Relaxed surfaces of CuNi2O4 (Fd-3m)

Miller indices refer to the conventional cell with roughly a = 8.3 Å. A slab's termination, or an adsorbate's site, needn't be the most stable one. Unless it was free, the lattice is the bulk crystal's, which may come from another functional.

A (110) slab (6 Cu, 12 Ni and 24 O atoms, net moment 6 μB), relaxed in r2SCAN:
42
Lattice="5.7364 0 0 0 8.1124 0 0 0 23.0298" pbc="T T F"
O 4.302 0.284 7.205
Ni 4.302 2.022 7.363
O 4.302 3.943 7.446
Cu 4.302 7.09 8.454
O 2.929 2.212 8.624
O 5.676 2.212 8.624
Ni 2.92 4.109 8.691
Ni 5.685 4.109 8.691
O 0.064 5.928 8.713
O 2.804 5.928 8.713
Cu 1.434 1.151 8.976
O 1.434 4.174 9.86
Ni 1.434 6.056 10.029
Ni 4.302 1.993 10.096
O 4.302 3.839 10.077
O 4.302 0.09 10.173
O 1.434 7.917 10.205
O 2.97 1.848 11.515
O 5.634 1.848 11.515
Cu 1.434 3.006 11.515
Cu 4.302 5.098 11.515
O 0.158 6.142 11.515
O 2.711 6.142 11.515
Ni 2.885 8.048 11.515
Ni 5.72 8.048 11.515
O 1.434 7.917 12.825
O 4.302 0.09 12.856
Ni 4.302 1.993 12.934
O 4.302 3.839 12.953
Ni 1.434 6.056 13.001
O 1.434 4.174 13.17
Cu 1.434 1.151 14.054
Ni 2.92 4.109 14.339
Ni 5.685 4.109 14.339
O 0.064 5.928 14.317
O 2.804 5.928 14.317
O 2.929 2.212 14.406
O 5.676 2.212 14.406
Cu 4.302 7.09 14.576
O 4.302 3.943 15.583
Ni 4.302 2.022 15.667
O 4.302 0.284 15.825

A (110) slab with H added as an adsorbate (12 Cu, 1 H, 24 Ni and 48 O atoms, net moment 13 μB), relaxed in r2SCAN with the first 50 atoms held:
85
Lattice="5.7364 8.1124 0 -5.7364 8.1124 0 0 0 23.0298" pbc="T T F"
O -1.434 8.396 5.955
O 4.302 8.396 5.955
Ni -1.434 10.135 6.113
Ni 4.302 10.135 6.113
O -1.434 3.943 6.196
O -1.434 12.055 6.196
Cu -1.434 7.09 7.204
Cu 4.302 7.09 7.204
O -0.061 2.212 7.374
Ni -2.817 4.109 7.441
Ni -0.051 4.109 7.441
O -2.808 10.325 7.374
O -0.061 10.325 7.374
O 2.929 10.325 7.374
Ni -2.817 12.221 7.441
Ni -0.051 12.221 7.441
O -2.933 5.928 7.463
O 0.064 5.928 7.463
O 2.804 5.928 7.463
O 0.064 14.04 7.463
Cu -4.302 9.264 7.726
Cu 1.434 9.264 7.726
O 1.434 4.174 8.61
O 1.434 12.287 8.61
O -1.434 3.839 8.827
Ni 1.434 6.056 8.779
Ni -1.434 10.106 8.846
Ni 4.302 10.106 8.846
O -1.434 11.952 8.827
Ni 1.434 14.169 8.779
O -1.434 8.203 8.923
O 4.302 8.203 8.923
O -4.302 7.917 8.955
O 1.434 7.917 8.955
O -0.102 1.848 10.265
Cu 1.434 3.006 10.265
Cu -1.434 5.098 10.265
O -3.026 6.142 10.265
O 0.158 6.142 10.265
O 2.711 6.142 10.265
Ni -2.852 8.048 10.265
Ni -0.016 8.048 10.265
Ni 2.885 8.048 10.265
O -2.766 9.961 10.265
O -0.102 9.961 10.265
O 2.97 9.961 10.265
Cu 1.434 11.119 10.265
Cu -1.434 13.21 10.265
O 0.158 14.254 10.265
Ni -0.016 16.161 10.265
O -4.304 7.91 11.579
O 1.436 7.91 11.579
O -1.434 8.217 11.606
O 4.302 8.199 11.603
O -1.434 3.836 11.707
Ni 1.439 6.048 11.745
Ni -1.434 10.115 11.693
Ni 4.302 10.1 11.684
O -1.434 11.961 11.697
Ni 1.43 14.161 11.745
O 1.438 4.166 11.912
O 1.431 12.278 11.912
Cu -4.267 9.283 12.779
Cu 1.399 9.283 12.779
Ni -2.826 4.086 13.085
Ni -0.042 4.086 13.085
O -2.957 5.903 13.077
O 0.089 5.903 13.077
O 2.796 5.932 13.058
O -2.789 10.339 13.143
O -0.079 10.339 13.143
Ni -2.811 12.229 13.084
Ni -0.057 12.229 13.084
O 0.072 14.045 13.058
O -0.053 2.194 13.153
Cu -1.434 6.989 13.229
O 2.921 10.307 13.153
Cu 4.302 7.087 13.323
O -1.434 3.925 14.328
O -1.434 12.14 14.325
Ni 4.302 10.113 14.413
Ni -1.434 10.205 14.523
O 4.302 8.376 14.59
O -1.434 8.315 14.704
H -1.434 7.906 15.573

A (110) slab with CH3 added as an adsorbate (1 C, 12 Cu, 3 H, 24 Ni and 48 O atoms, net moment 13 μB), relaxed in r2SCAN with the first 50 atoms held:
88
Lattice="5.7364 8.1124 0 -5.7364 8.1124 0 0 0 23.0298" pbc="T T F"
O -1.434 8.396 5.955
O 4.302 8.396 5.955
Ni -1.434 10.135 6.113
Ni 4.302 10.135 6.113
O -1.434 3.943 6.196
O -1.434 12.055 6.196
Cu -1.434 7.09 7.204
Cu 4.302 7.09 7.204
O -0.061 2.212 7.374
Ni -2.817 4.109 7.441
Ni -0.051 4.109 7.441
O -2.808 10.325 7.374
O -0.061 10.325 7.374
O 2.929 10.325 7.374
Ni -2.817 12.221 7.441
Ni -0.051 12.221 7.441
O -2.933 5.928 7.463
O 0.064 5.928 7.463
O 2.804 5.928 7.463
O 0.064 14.04 7.463
Cu -4.302 9.264 7.726
Cu 1.434 9.264 7.726
O 1.434 4.174 8.61
O 1.434 12.287 8.61
O -1.434 3.839 8.827
Ni 1.434 6.056 8.779
Ni -1.434 10.106 8.846
Ni 4.302 10.106 8.846
O -1.434 11.952 8.827
Ni 1.434 14.169 8.779
O -1.434 8.203 8.923
O 4.302 8.203 8.923
O -4.302 7.917 8.955
O 1.434 7.917 8.955
O -0.102 1.848 10.265
Cu 1.434 3.006 10.265
Cu -1.434 5.098 10.265
O -3.026 6.142 10.265
O 0.158 6.142 10.265
O 2.711 6.142 10.265
Ni -2.852 8.048 10.265
Ni -0.016 8.048 10.265
Ni 2.885 8.048 10.265
O -2.766 9.961 10.265
O -0.102 9.961 10.265
O 2.97 9.961 10.265
Cu 1.434 11.119 10.265
Cu -1.434 13.21 10.265
O 0.158 14.254 10.265
Ni -0.016 16.161 10.265
O -4.299 7.905 11.579
O 1.432 7.917 11.577
O -1.433 8.202 11.605
O 4.283 8.217 11.609
O -1.421 3.847 11.7
Ni 1.431 6.054 11.735
Ni -1.423 10.105 11.684
Ni 4.312 10.114 11.694
O -1.414 11.953 11.706
Ni 1.446 14.158 11.756
O 1.444 4.175 11.901
O 1.454 12.276 11.926
Cu -4.297 9.288 12.759
Cu 1.483 9.289 12.782
O 2.792 5.917 13.043
O -0.028 2.24 13.128
Ni -2.792 4.102 13.097
Ni -0.037 4.124 13.079
O -2.923 5.923 13.065
O 0.082 5.94 13.057
O -2.793 10.32 13.148
Ni -2.811 12.208 13.075
Ni -0.029 12.212 13.095
O 0.106 14.028 13.095
Cu 4.262 7.031 13.229
O -0.036 10.316 13.156
O 2.982 10.312 13.169
Cu -1.427 7.092 13.325
O -1.407 4.009 14.329
O -1.427 12.054 14.329
Ni -1.418 10.123 14.418
Ni -1.35 2.065 14.505
O -1.433 8.382 14.592
O 4.525 8.281 14.713
H -5.017 7.936 15.438
C 5.406 7.807 15.727
H -0.502 14.855 15.902
H 5.227 8.343 16.665
